Relaxed structures: CdPdAu6

In CdPdAu6, every Cd atom was replaced by Ca, Zn, Ag or Hg. Each began in the structure of CdPdAu6, and the atoms and the lattice relaxed within its symmetry.

CdPdAu6 (I4/mmm), relaxed in MS0 (VASP):
{"group": "I4/mmm", "cell": {"a": 4.017, "c": 16.625}, "sites": [["Au", "4e", 0, 0, 0.2523], ["Au", "8g", 0, 0.5, 0.1244], ["Cd", "2a", 0, 0, 0], ["Pd", "2b", 0, 0, 0.5]]}

CdPdAu6 (I4/mmm), relaxed in HSEsol (our DFT code):
{"group": "I4/mmm", "cell": {"a": 4.052, "c": 16.405}, "sites": [["Au", "4e", 0, 0, 0.2516], ["Au", "8g", 0, 0.5, 0.1241], ["Cd", "2a", 0, 0, 0], ["Pd", "2b", 0, 0, 0.5]]}

CdPdAu6 (I4/mmm), relaxed in BLYP (SIESTA):
{"group": "I4/mmm", "cell": {"a": 4.239, "c": 17.259}, "sites": [["Au", "4e", 0, 0, 0.2522], ["Au", "8g", 0, 0.5, 0.1235], ["Cd", "2a", 0, 0, 0], ["Pd", "2b", 0, 0, 0.5]]}

CaPdAu6 (I4/mmm), relaxed in PBEsol (our DFT code):
{"group": "I4/mmm", "cell": {"a": 4.04, "c": 17.077}, "sites": [["Au", "4e", 0, 0, 0.2537], ["Au", "8g", 0, 0.5, 0.1262], ["Ca", "2a", 0, 0, 0], ["Pd", "2b", 0, 0, 0.5]]}

CaPdAu6 (I4/mmm), relaxed in MS0 (VASP):
{"group": "I4/mmm", "cell": {"a": 4.04, "c": 17.099}, "sites": [["Au", "4e", 0, 0, 0.2542], ["Au", "8g", 0, 0.5, 0.1274], ["Ca", "2a", 0, 0, 0], ["Pd", "2b", 0, 0, 0.5]]}

CaPdAu6 (I4/mmm), relaxed in HSE06 (our DFT code):
{"group": "I4/mmm", "cell": {"a": 4.09, "c": 17.314}, "sites": [["Au", "4e", 0, 0, 0.2538], ["Au", "8g", 0, 0.5, 0.1273], ["Ca", "2a", 0, 0, 0], ["Pd", "2b", 0, 0, 0.5]]}

CaPdAu6 (I4/mmm), relaxed in HSEsol (our DFT code):
{"group": "I4/mmm", "cell": {"a": 4.032, "c": 17.16}, "sites": [["Au", "4e", 0, 0, 0.2537], ["Au", "8g", 0, 0.5, 0.127], ["Ca", "2a", 0, 0, 0], ["Pd", "2b", 0, 0, 0.5]]}

ZnPdAu6 (I4/mmm), relaxed in PBEsol (our DFT code):
{"group": "I4/mmm", "cell": {"a": 3.996, "c": 16.313}, "sites": [["Au", "4e", 0, 0, 0.2525], ["Au", "8g", 0, 0.5, 0.1194], ["Pd", "2b", 0, 0, 0.5], ["Zn", "2a", 0, 0, 0]]}

ZnPdAu6 (I4/mmm), relaxed in MS0 (VASP):
{"group": "I4/mmm", "cell": {"a": 3.952, "c": 16.495}, "sites": [["Au", "4e", 0, 0, 0.2535], ["Au", "8g", 0, 0.5, 0.1195], ["Pd", "2b", 0, 0, 0.5], ["Zn", "2a", 0, 0, 0]]}

ZnPdAu6 (I4/mmm), relaxed in HSE06 (our DFT code):
{"group": "I4/mmm", "cell": {"a": 4.037, "c": 16.505}, "sites": [["Au", "4e", 0, 0, 0.2527], ["Au", "8g", 0, 0.5, 0.1196], ["Pd", "2b", 0, 0, 0.5], ["Zn", "2a", 0, 0, 0]]}

ZnPdAu6 (I4/mmm), relaxed in HSEsol (our DFT code):
{"group": "I4/mmm", "cell": {"a": 3.964, "c": 16.538}, "sites": [["Au", "4e", 0, 0, 0.2527], ["Au", "8g", 0, 0.5, 0.1197], ["Pd", "2b", 0, 0, 0.5], ["Zn", "2a", 0, 0, 0]]}

AgPdAu6 (I4/mmm), relaxed in PBEsol (our DFT code):
{"group": "I4/mmm", "cell": {"a": 4.057, "c": 16.13}, "sites": [["Ag", "2a", 0, 0, 0], ["Au", "4e", 0, 0, 0.2504], ["Au", "8g", 0, 0.5, 0.1225], ["Pd", "2b", 0, 0, 0.5]]}

AgPdAu6 (I4/mmm), relaxed in MS0 (VASP):
{"group": "I4/mmm", "cell": {"a": 4.04, "c": 16.14}, "sites": [["Ag", "2a", 0, 0, 0], ["Au", "4e", 0, 0, 0.2506], ["Au", "8g", 0, 0.5, 0.123], ["Pd", "2b", 0, 0, 0.5]]}

AgPdAu6 (I4/mmm), relaxed in HSE06 (our DFT code):
{"group": "I4/mmm", "cell": {"a": 4.102, "c": 16.366}, "sites": [["Ag", "2a", 0, 0, 0], ["Au", "4e", 0, 0, 0.2507], ["Au", "8g", 0, 0.5, 0.1229], ["Pd", "2b", 0, 0, 0.5]]}

AgPdAu6 (I4/mmm), relaxed in HSEsol (our DFT code):
{"group": "I4/mmm", "cell": {"a": 4.049, "c": 16.196}, "sites": [["Ag", "2a", 0, 0, 0], ["Au", "4e", 0, 0, 0.2506], ["Au", "8g", 0, 0.5, 0.1228], ["Pd", "2b", 0, 0, 0.5]]}

HgPdAu6 (I4/mmm), relaxed in PBEsol (our DFT code):
{"group": "I4/mmm", "cell": {"a": 4.049, "c": 16.604}, "sites": [["Au", "4e", 0, 0, 0.2514], ["Au", "8g", 0, 0.5, 0.1251], ["Hg", "2a", 0, 0, 0], ["Pd", "2b", 0, 0, 0.5]]}

HgPdAu6 (I4/mmm), relaxed in MS0 (VASP):
{"group": "I4/mmm", "cell": {"a": 4.004, "c": 16.847}, "sites": [["Au", "4e", 0, 0, 0.2518], ["Au", "8g", 0, 0.5, 0.1257], ["Hg", "2a", 0, 0, 0], ["Pd", "2b", 0, 0, 0.5]]}

HgPdAu6 (I4/mmm), relaxed in HSE06 (our DFT code):
{"group": "I4/mmm", "cell": {"a": 4.112, "c": 16.61}, "sites": [["Au", "4e", 0, 0, 0.2513], ["Au", "8g", 0, 0.5, 0.1252], ["Hg", "2a", 0, 0, 0], ["Pd", "2b", 0, 0, 0.5]]}

HgPdAu6 (I4/mmm), relaxed in HSEsol (our DFT code):
{"group": "I4/mmm", "cell": {"a": 4.068, "c": 16.382}, "sites": [["Au", "4e", 0, 0, 0.2512], ["Au", "8g", 0, 0.5, 0.1251], ["Hg", "2a", 0, 0, 0], ["Pd", "2b", 0, 0, 0.5]]}

HgPdAu6 (I4/mmm), relaxed in BLYP (SIESTA):
{"group": "I4/mmm", "cell": {"a": 4.248, "c": 17.236}, "sites": [["Au", "4e", 0, 0, 0.2522], ["Au", "8g", 0, 0.5, 0.1244], ["Hg", "2a", 0, 0, 0], ["Pd", "2b", 0, 0, 0.5]]}

ZnPdAu6 (I4/mmm), held on the lattice of CdPdAu6, relaxed in r2SCAN (our DFT code):
{"group": "I4/mmm", "cell": {"a": 4.083, "c": 16.682}, "sites": [["Au", "4e", 0, 0, 0.2541], ["Au", "8g", 0, 0.5, 0.1184], ["Pd", "2b", 0, 0, 0.5], ["Zn", "2a", 0, 0, 0]]}

ZnPdAu6 (I4/mmm), held on the lattice of CdPdAu6, relaxed in PBEsol (our DFT code):
{"group": "I4/mmm", "cell": {"a": 4.039, "c": 16.557}, "sites": [["Au", "4e", 0, 0, 0.2532], ["Au", "8g", 0, 0.5, 0.1194], ["Pd", "2b", 0, 0, 0.5], ["Zn", "2a", 0, 0, 0]]}

ZnPdAu6 (I4/mmm), held on the lattice of CdPdAu6, relaxed in MS0 (VASP):
{"group": "I4/mmm", "cell": {"a": 4.017, "c": 16.622}, "sites": [["Au", "4e", 0, 0, 0.2547], ["Au", "8g", 0, 0.5, 0.1193], ["Pd", "2b", 0, 0, 0.5], ["Zn", "2a", 0, 0, 0]]}

ZnPdAu6 (I4/mmm), held on the lattice of CdPdAu6, relaxed in HSE06 (our DFT code):
{"group": "I4/mmm", "cell": {"a": 4.099, "c": 16.613}, "sites": [["Au", "4e", 0, 0, 0.2533], ["Au", "8g", 0, 0.5, 0.1195], ["Pd", "2b", 0, 0, 0.5], ["Zn", "2a", 0, 0, 0]]}

ZnPdAu6 (I4/mmm), held on the lattice of CdPdAu6, relaxed in HSEsol (our DFT code):
{"group": "I4/mmm", "cell": {"a": 4.052, "c": 16.399}, "sites": [["Au", "4e", 0, 0, 0.2529], ["Au", "8g", 0, 0.5, 0.1197], ["Pd", "2b", 0, 0, 0.5], ["Zn", "2a", 0, 0, 0]]}
